Relaxed point defects in NiHf3S6 (P31m)

Each is one defect in a periodic cell, named by the atoms that it adds and removes. Nearby atoms may have rearranged, and its site needn't be the most stable one. Unless it was free, the lattice is the bulk crystal's, which may come from another functional.

One interstitial H atom (HHf18Ni6S36, charge +1), loosely relaxed in r2SCAN:
61
Lattice="9.4313 5.4451 0 0 10.8903 0 0 0 11.6543" pbc="T T T"
Hf 2.107 3.615 0.018
Hf 5.272 5.436 0.018
Hf 2.098 7.277 0.014
Hf 5.236 9.052 0.037
Hf 2.132 10.878 0.019
Hf 8.406 10.884 0
Hf 5.24 12.715 0.014
Hf 8.385 14.5 0.036
S 1.074 1.841 1.461
S 4.231 3.597 1.469
S 1.022 5.456 1.465
S 7.309 5.458 1.466
S 4.217 7.283 1.466
S 1.088 9.046 1.474
S 7.376 9.043 1.468
S 4.168 10.9 1.472
S 7.364 12.729 1.459
Ni 3.153 5.436 2.011
Ni 0.003 10.884 2.009
Ni 6.298 10.886 2.008
H 0.074 3.657 3.115
S 0.014 0.009 4.353
S 3.164 1.827 4.418
S 3.151 5.441 4.357
S 0.011 7.273 4.415
S 6.293 7.26 4.411
S 3.165 9.077 4.415
S 6.321 10.9 4.355
S 6.31 14.521 4.408
S 0.029 3.632 4.474
Hf 5.253 5.436 5.833
Hf 5.253 12.703 5.831
Hf 2.222 3.619 5.922
Hf 8.325 7.163 5.889
Hf 2.107 7.272 5.858
Hf 5.245 9.066 5.87
Hf 2.123 10.882 5.856
Hf 8.365 10.985 5.901
Hf 8.401 14.517 5.852
S 1.046 1.857 7.267
S 4.274 3.599 7.337
S 1.03 5.433 7.285
S 7.293 5.428 7.33
S 4.228 7.286 7.298
S 1.09 9.047 7.309
S 7.405 9.061 7.272
S 4.171 10.903 7.304
S 7.35 12.763 7.323
Ni 3.158 5.438 7.861
Ni 0.007 10.889 7.86
Ni 6.306 10.889 7.86
S 3.151 1.818 10.23
S 0.019 3.628 10.225
S 3.159 5.453 10.186
S 0.01 7.269 10.23
S 6.291 7.268 10.23
S 3.162 9.074 10.232
S 0.023 10.892 10.185
S 6.3 10.887 10.184
S 6.307 14.519 10.231
Hf 8.384 7.262 11.652

One interstitial H atom (HHf18Ni6S36, charge -1), relaxed in r2SCAN:
61
Lattice="9.4313 5.4451 0 0 10.8903 0 0 0 11.6543" pbc="T T T"
Hf 2.104 3.624 0.042
Hf 5.257 5.436 0.014
Hf 2.101 7.26 0.021
Hf 8.389 7.255 0.007
Hf 5.242 9.062 0.029
Hf 2.109 10.883 0.027
Hf 8.412 10.884 0.004
Hf 5.241 12.714 0.005
Hf 8.392 14.522 0.027
S 7.365 12.743 1.446
S 1.067 1.846 1.467
S 4.235 3.604 1.474
S 1.013 5.457 1.474
S 7.302 5.458 1.469
S 4.22 7.285 1.464
S 1.081 9.043 1.475
S 7.381 9.039 1.454
S 4.169 10.904 1.472
Ni 3.145 5.442 2.022
Ni 0.001 10.887 2.022
Ni 6.317 10.889 1.973
S 3.082 8.976 4.343
S 6.451 10.903 4.271
S 3.084 1.918 4.351
S 0.006 3.635 4.421
S 3.127 5.447 4.365
S 6.254 7.297 4.416
S 0.015 10.889 4.372
S 9.423 12.704 4.42
S 6.266 14.491 4.417
H 4.255 10.875 5.24
Hf 5.236 5.438 5.84
Hf 8.356 7.265 5.824
Hf 5.169 9.215 5.794
Hf 2.289 10.888 5.799
Hf 5.172 12.552 5.777
Hf 8.36 14.506 5.843
Hf 2.076 3.619 5.905
Hf 2.075 7.27 5.879
Hf 8.403 10.878 5.872
S 1.057 1.816 7.262
S 4.22 3.583 7.271
S 1.001 5.458 7.334
S 7.279 5.456 7.285
S 4.207 7.31 7.26
S 7.31 9.047 7.275
S 1.069 9.071 7.267
S 7.302 12.724 7.268
S 4.023 10.919 7.587
Ni 3.134 5.444 7.846
Ni 9.392 5.442 7.823
Ni 6.194 10.884 7.775
S 0.022 3.627 10.231
S 3.158 5.451 10.181
S 0.01 7.275 10.233
S 6.289 7.269 10.232
S 0.021 10.895 10.174
S 6.307 10.897 10.173
S 6.302 14.522 10.227
S 3.141 1.829 10.253
S 3.152 9.071 10.25
